Relaxed crystal structures

Cs2ZnSe2 (Ibam), relaxed in HSE06:
{"group": "Ibam", "cell": {"a": 7.54, "b": 14.43, "c": 6.709}, "sites": [["Cs", "8j", 0.173, 0.3544, 0], ["Zn", "4a", 0, 0, 0.25], ["Se", "8j", 0.1725, 0.0947, 0]]}

Zn2SiSe4 (I-4), relaxed in HSE06:
{"group": "I-4", "cell": {"a": 5.449, "c": 11.114}, "sites": [["Si", "2a", 0, 0, 0], ["Zn", "2b", 0, 0, 0.5], ["Zn", "2c", 0, 0.5, 0.25], ["Se", "8g", 0.25, 0.2171, 0.1269]]}

MgCdZn2Se4 (I-42m), relaxed in HSE06:
{"group": "I-42m", "cell": {"a": 5.851, "c": 11.839}, "sites": [["Mg", "2a", 0, 0, 0], ["Cd", "2b", 0, 0, 0.5], ["Zn", "4d", 0, 0.5, 0.25], ["Se", "8i", 0.244, 0.244, 0.1335]]}

Cd4ZnSe5 (R3m), relaxed in HSE06:
{"group": "R3m", "cell": {"a": 4.279, "c": 52.649}, "sites": [["Cd", "3a", 0, 0, 0], ["Cd", "3a", 0, 0, 0.1968], ["Cd", "3a", 0, 0, 0.4017], ["Cd", "3a", 0, 0, 0.5984], ["Zn", "3a", 0, 0, 0.7989], ["Se", "3a", 0, 0, 0.0504], ["Se", "3a", 0, 0, 0.2472], ["Se", "3a", 0, 0, 0.4522], ["Se", "3a", 0, 0, 0.6488], ["Se", "3a", 0, 0, 0.8458]]}

Cd4ZnSe5 (I-4), relaxed in HSE06:
{"group": "I-4", "cell": {"a": 9.566, "c": 6.055}, "sites": [["Zn", "2a", 0, 0, 0], ["Cd", "8g", 0.204, 0.3987, -0.0004], ["Se", "8g", 0.0935, 0.1911, 0.2347], ["Se", "2d", 0, 0.5, 0.75]]}

MgCdZn2Se4 (I-4), relaxed in HSE06:
{"group": "I-4", "cell": {"a": 5.891, "c": 11.675}, "sites": [["Zn", "2a", 0, 0, 0], ["Cd", "2b", 0, 0, 0.5], ["Zn", "2c", 0, 0.5, 0.25], ["Mg", "2d", 0, 0.5, 0.75], ["Se", "8g", 0.2298, 0.2442, 0.1276]]}
